Relaxed structures from a DFT study of CH3N(CH)CH3 adsorbed on W(110)

They can include metastable forms and reference structures, such as a clean host or a free molecule. Learned potentials proposed many of the starting structures, and made any amorphous part.

A slab (C3H7NW64), relaxed in rev-vdW-DF2 with the first 32 atoms held:
75
Lattice="10.9878 0 0 -3.6626 10.3594 0 0 0 25" pbc="T T F"
W 0 0 6
W 2.747 0 6
W 5.494 0 6
W 8.241 0 6
W -0.916 2.59 6
W 1.831 2.59 6
W 4.578 2.59 6
W 7.325 2.59 6
W -1.831 5.18 6
W 0.916 5.18 6
W 3.663 5.18 6
W 6.41 5.18 6
W -2.747 7.769 6
W 0 7.769 6
W 2.747 7.769 6
W 5.494 7.769 6
W 0.916 1.295 8.243
W 3.663 1.295 8.243
W 6.41 1.295 8.243
W 9.156 1.295 8.243
W 0 3.885 8.243
W 2.747 3.885 8.243
W 5.494 3.885 8.243
W 8.241 3.885 8.243
W -0.916 6.475 8.243
W 1.831 6.475 8.243
W 4.578 6.475 8.243
W 7.325 6.475 8.243
W -1.831 9.064 8.243
W 0.916 9.064 8.243
W 3.663 9.064 8.243
W 6.41 9.064 8.243
W 5.493 0.002 10.49
W 1.823 2.601 10.503
W 4.573 2.599 10.496
W 7.323 2.592 10.485
W 10.073 2.581 10.478
W -1.821 5.172 10.492
W 0.93 5.173 10.498
W 3.683 5.188 10.462
W 6.414 5.179 10.485
W -2.744 7.766 10.489
W -0.003 7.77 10.486
W 2.746 7.769 10.491
W 5.499 7.773 10.494
W -3.658 10.348 10.478
W -0.917 10.358 10.488
W 4.577 10.357 10.49
W 9.14 1.292 12.637
W 8.234 3.883 12.649
W -0.923 6.497 12.645
W 1.832 6.479 12.64
W 4.576 6.453 12.646
W 0.921 1.284 12.671
W 3.718 1.258 12.652
W 6.419 1.291 12.664
W -0.039 3.898 12.74
W 2.766 3.879 12.726
W 5.491 3.878 12.662
W 7.325 6.473 12.658
W -1.827 9.073 12.663
W 0.92 9.063 12.664
W 3.669 9.057 12.662
W 6.422 9.066 12.653
C 1.413 3.008 14.188
H 1.596 2 14.678
N 0.401 3.764 14.947
H 1.667 5.447 15.14
H 10.179 2.057 15.262
C 0.907 4.911 15.728
C -0.475 2.947 15.814
H 0.075 5.589 15.962
H 9.635 3.54 16.103
H 0.08 2.637 16.718
H 1.374 4.548 16.662

A slab (C3H7NW64), relaxed in rev-vdW-DF2 with the first 32 atoms held:
75
Lattice="10.9878 0 0 -3.6626 10.3594 0 0 0 25" pbc="T T F"
W 0 0 6
W 2.747 0 6
W 5.494 0 6
W 8.241 0 6
W -0.916 2.59 6
W 1.831 2.59 6
W 4.578 2.59 6
W 7.325 2.59 6
W -1.831 5.18 6
W 0.916 5.18 6
W 3.663 5.18 6
W 6.41 5.18 6
W -2.747 7.769 6
W 0 7.769 6
W 2.747 7.769 6
W 5.494 7.769 6
W 0.916 1.295 8.243
W 3.663 1.295 8.243
W 6.41 1.295 8.243
W 9.156 1.295 8.243
W 0 3.885 8.243
W 2.747 3.885 8.243
W 5.494 3.885 8.243
W 8.241 3.885 8.243
W -0.916 6.475 8.243
W 1.831 6.475 8.243
W 4.578 6.475 8.243
W 7.325 6.475 8.243
W -1.831 9.064 8.243
W 0.916 9.064 8.243
W 3.663 9.064 8.243
W 6.41 9.064 8.243
W 5.482 0.009 10.495
W -0.917 2.591 10.483
W 1.843 2.584 10.496
W 4.58 2.598 10.479
W 7.324 2.59 10.489
W -1.83 5.183 10.494
W 0.917 5.182 10.483
W 3.658 5.182 10.491
W 6.405 5.176 10.496
W -0.015 7.771 10.497
W 2.747 7.769 10.482
W 5.492 7.771 10.489
W 8.22 7.76 10.464
W -3.657 10.351 10.498
W -0.916 10.357 10.496
W 4.578 10.358 10.483
W 0.85 1.332 12.645
W 6.416 1.302 12.645
W 2.743 3.898 12.649
W -0.911 6.469 12.648
W 7.331 6.493 12.65
W 9.143 1.298 12.658
W -0.001 3.893 12.657
W 5.484 3.885 12.653
W 8.233 3.89 12.66
W 1.832 6.477 12.662
W 4.58 6.481 12.659
W 0.985 9.035 12.664
W -1.841 9.085 12.734
W 3.672 9.065 12.66
W 6.412 9.069 12.664
W 3.648 1.284 12.76
C -0.459 9.841 14.182
H 0.284 9.123 14.681
N 3.267 0.769 14.901
H 1.143 0.927 14.956
H 5.325 0.566 15.354
C 2.024 1.159 15.59
C 4.404 0.907 15.843
H 2.044 2.233 15.815
H 4.51 1.965 16.118
H 1.904 0.567 16.515
H 4.215 0.3 16.746

A slab (C3H7NW64), relaxed in rev-vdW-DF2 with the first 32 atoms held:
75
Lattice="10.9878 0 0 -3.6626 10.3594 0 0 0 25" pbc="T T F"
W 0 0 6
W 2.747 0 6
W 5.494 0 6
W 8.241 0 6
W -0.916 2.59 6
W 1.831 2.59 6
W 4.578 2.59 6
W 7.325 2.59 6
W -1.831 5.18 6
W 0.916 5.18 6
W 3.663 5.18 6
W 6.41 5.18 6
W -2.747 7.769 6
W 0 7.769 6
W 2.747 7.769 6
W 5.494 7.769 6
W 0.916 1.295 8.243
W 3.663 1.295 8.243
W 6.41 1.295 8.243
W 9.156 1.295 8.243
W 0 3.885 8.243
W 2.747 3.885 8.243
W 5.494 3.885 8.243
W 8.241 3.885 8.243
W -0.916 6.475 8.243
W 1.831 6.475 8.243
W 4.578 6.475 8.243
W 7.325 6.475 8.243
W -1.831 9.064 8.243
W 0.916 9.064 8.243
W 3.663 9.064 8.243
W 6.41 9.064 8.243
W 2.746 0.002 10.484
W 5.493 0.002 10.489
W 10.982 0 10.492
W -0.912 2.586 10.499
W 1.819 2.598 10.498
W 4.578 2.589 10.481
W 7.326 2.585 10.492
W -1.822 5.178 10.492
W 0.913 5.189 10.481
W 3.662 5.179 10.49
W 6.409 5.181 10.484
W -2.746 7.771 10.481
W -0.001 7.771 10.488
W 2.746 7.77 10.496
W 5.494 7.771 10.493
W 4.567 10.358 10.477
W 2.756 3.887 12.636
W 8.175 3.928 12.641
W 6.411 9.051 12.636
W 0.972 1.252 12.71
W 3.669 1.297 12.656
W 6.415 1.302 12.662
W 9.141 1.328 12.696
W 5.481 3.886 12.66
W -0.918 6.479 12.652
W 1.825 6.482 12.654
W 4.569 6.481 12.659
W 7.324 6.481 12.66
W -1.835 9.06 12.659
W 0.916 9.069 12.659
W 3.661 9.07 12.657
W -0.029 3.902 12.755
C -0.318 2.094 14.168
H 9.805 1.499 14.661
N -0.105 3.324 14.928
H 1.958 2.938 15.185
H 8.802 3.697 15.159
C -1.253 3.779 15.742
C 1.122 3.361 15.758
H 1.339 4.406 16.021
H -1.104 4.828 16.028
H 9.644 3.148 16.644
H 0.971 2.762 16.674
